Relaxed surfaces of AlIr2Be2Au4 (I4/mmm)

Miller indices refer to the conventional cell with roughly a = 2.9 Å, c = 29.7 Å. A slab's termination, or an adsorbate's site, needn't be the most stable one. Unless it was free, the lattice is the bulk crystal's, which may come from another functional.

A (001) slab (1 Al, 4 Au, 2 Be and 2 Ir atoms), relaxed in r2SCAN:
9
Lattice="2.9031 0 0 0 2.9031 0 0 0 27.2432" pbc="T T F"
Au 0 0 7.214
Au 1.452 1.452 9.299
Be 0 0 10.862
Ir 1.452 1.452 12.082
Al 0 0 13.622
Ir 1.452 1.452 15.161
Be 0 0 16.381
Au 1.452 1.452 17.944
Au 0 0 20.029

A (001) slab with H added as an adsorbate (5 Al, 20 Au, 10 Be, 1 H and 10 Ir atoms), relaxed in r2SCAN with the first 25 atoms held:
46
Lattice="2.9031 5.8063 0 -5.8063 2.9031 0 0 0 27.2432" pbc="T T F"
Au 0 0 5.964
Au -2.903 2.903 5.964
Au 0 2.903 5.964
Au -2.903 5.806 5.964
Au 0 5.806 5.964
Au -1.452 1.452 8.049
Au -4.355 4.355 8.049
Au -1.452 4.355 8.049
Au 1.452 4.355 8.049
Au -1.452 7.258 8.049
Be 0 0 9.612
Be -2.903 2.903 9.612
Be 0 2.903 9.612
Be -2.903 5.806 9.612
Be 0 5.806 9.612
Ir -1.452 1.452 10.832
Ir -4.355 4.355 10.832
Ir -1.452 4.355 10.832
Ir 1.452 4.355 10.832
Ir -1.452 7.258 10.832
Al 0 0 12.372
Al -2.903 2.903 12.372
Al 0 2.903 12.372
Al -2.903 5.806 12.372
Al 0 5.806 12.372
Ir -1.45 1.45 13.903
Ir -4.356 4.356 13.903
Ir -1.453 4.354 13.914
Ir 1.452 4.355 13.914
Ir -1.45 7.258 13.914
Be -0.003 0.004 15.137
Be -2.903 2.903 15.119
Be 0.003 2.899 15.137
Be -2.897 5.811 15.121
Be -0.006 5.801 15.121
Au -1.458 1.43 16.684
Au -1.432 4.322 16.693
Au -4.348 4.377 16.684
Au 1.452 4.355 16.71
Au -1.471 7.291 16.693
Au -2.903 2.903 18.743
Au -2.887 5.808 18.752
Au -0.016 5.804 18.752
Au 0.002 2.95 18.876
Au -2.905 8.663 18.876
H 0 1.452 19.822

A (001) slab with H added as an adsorbate (5 Al, 20 Au, 10 Be, 1 H and 10 Ir atoms), relaxed in r2SCAN with the first 25 atoms held:
46
Lattice="2.9031 5.8063 0 -5.8063 2.9031 0 0 0 27.2432" pbc="T T F"
Au 0 0 5.964
Au -2.903 2.903 5.964
Au 0 2.903 5.964
Au -2.903 5.806 5.964
Au 0 5.806 5.964
Au -1.452 1.452 8.049
Au -4.355 4.355 8.049
Au -1.452 4.355 8.049
Au 1.452 4.355 8.049
Au -1.452 7.258 8.049
Be 0 0 9.612
Be -2.903 2.903 9.612
Be 0 2.903 9.612
Be -2.903 5.806 9.612
Be 0 5.806 9.612
Ir -1.452 1.452 10.832
Ir -4.355 4.355 10.832
Ir -1.452 4.355 10.832
Ir 1.452 4.355 10.832
Ir -1.452 7.258 10.832
Al 0 0 12.372
Al -2.903 2.903 12.372
Al 0 2.903 12.372
Al -2.903 5.806 12.372
Al 0 5.806 12.372
Ir -1.451 1.453 13.904
Ir -4.354 4.355 13.904
Ir -1.452 4.355 13.919
Ir 1.451 4.355 13.904
Ir -1.452 7.257 13.904
Be -2.91 2.897 15.122
Be 0.007 2.896 15.122
Be -2.91 5.813 15.122
Be 0.007 5.813 15.122
Be 0 0 15.163
Au -1.437 1.42 16.706
Au -4.386 4.34 16.706
Au -1.452 4.355 16.687
Au 1.483 4.369 16.706
Au -1.466 7.289 16.706
Au -2.885 2.895 18.757
Au 0.008 2.921 18.757
Au -2.911 5.789 18.757
Au -0.018 5.814 18.757
Au 0 0 19.004
H 0 0 20.602

A (001) slab with O added as an adsorbate (5 Al, 20 Au, 10 Be, 10 Ir and 1 O atoms), relaxed in r2SCAN with the first 25 atoms held:
46
Lattice="2.9031 5.8063 0 -5.8063 2.9031 0 0 0 27.2432" pbc="T T F"
Au 0 0 5.964
Au -2.903 2.903 5.964
Au 0 2.903 5.964
Au -2.903 5.806 5.964
Au 0 5.806 5.964
Au -1.452 1.452 8.049
Au -4.355 4.355 8.049
Au -1.452 4.355 8.049
Au 1.452 4.355 8.049
Au -1.452 7.258 8.049
Be 0 0 9.612
Be -2.903 2.903 9.612
Be 0 2.903 9.612
Be -2.903 5.806 9.612
Be 0 5.806 9.612
Ir -1.452 1.452 10.832
Ir -4.355 4.355 10.832
Ir -1.452 4.355 10.832
Ir 1.452 4.355 10.832
Ir -1.452 7.258 10.832
Al 0 0 12.372
Al -2.903 2.903 12.372
Al 0 2.903 12.372
Al -2.903 5.806 12.372
Al 0 5.806 12.372
Ir -1.448 1.451 13.912
Ir -4.359 4.356 13.913
Ir -1.456 4.357 13.907
Ir 1.451 4.355 13.904
Ir -1.447 7.256 13.908
Be -2.904 2.903 15.13
Be 0.005 2.919 15.135
Be -2.901 5.818 15.126
Be -0.003 5.795 15.126
Be -2.909 8.694 15.135
Au -1.45 1.436 16.687
Au -1.429 4.327 16.68
Au -4.362 4.368 16.688
Au 1.447 4.353 16.705
Au -1.482 7.284 16.681
Au -2.907 2.902 18.716
Au -2.886 5.758 18.721
Au -0.024 5.852 18.72
Au -0.002 3.072 18.889
Au -2.906 8.537 18.889
O -0.021 1.451 20.092

A (001) slab with O added as an adsorbate (5 Al, 20 Au, 10 Be, 10 Ir and 1 O atoms), relaxed in r2SCAN with the first 25 atoms held:
46
Lattice="2.9031 5.8063 0 -5.8063 2.9031 0 0 0 27.2432" pbc="T T F"
Au 0 0 5.964
Au -2.903 2.903 5.964
Au 0 2.903 5.964
Au -2.903 5.806 5.964
Au 0 5.806 5.964
Au -1.452 1.452 8.049
Au -4.355 4.355 8.049
Au -1.452 4.355 8.049
Au 1.452 4.355 8.049
Au -1.452 7.258 8.049
Be 0 0 9.612
Be -2.903 2.903 9.612
Be 0 2.903 9.612
Be -2.903 5.806 9.612
Be 0 5.806 9.612
Ir -1.452 1.452 10.832
Ir -4.355 4.355 10.832
Ir -1.452 4.355 10.832
Ir 1.452 4.355 10.832
Ir -1.452 7.258 10.832
Al 0 0 12.372
Al -2.903 2.903 12.372
Al 0 2.903 12.372
Al -2.903 5.806 12.372
Al 0 5.806 12.372
Ir -1.452 1.452 13.893
Ir -4.358 4.358 13.912
Ir -1.455 4.351 13.912
Ir 1.455 4.358 13.912
Ir -1.448 7.255 13.912
Be -2.908 2.919 15.124
Be 0.016 2.908 15.124
Be -2.903 5.806 15.124
Be -0.016 5.801 15.124
Be -2.898 8.694 15.124
Au -1.452 1.452 16.629
Au -4.337 4.332 16.7
Au 1.429 4.337 16.7
Au -1.429 4.372 16.7
Au -1.469 7.281 16.7
Au -2.903 5.806 18.742
Au -2.945 2.947 18.784
Au 0.044 2.945 18.784
Au -0.044 5.765 18.784
Au -2.861 8.666 18.784
O -1.452 1.452 19.68
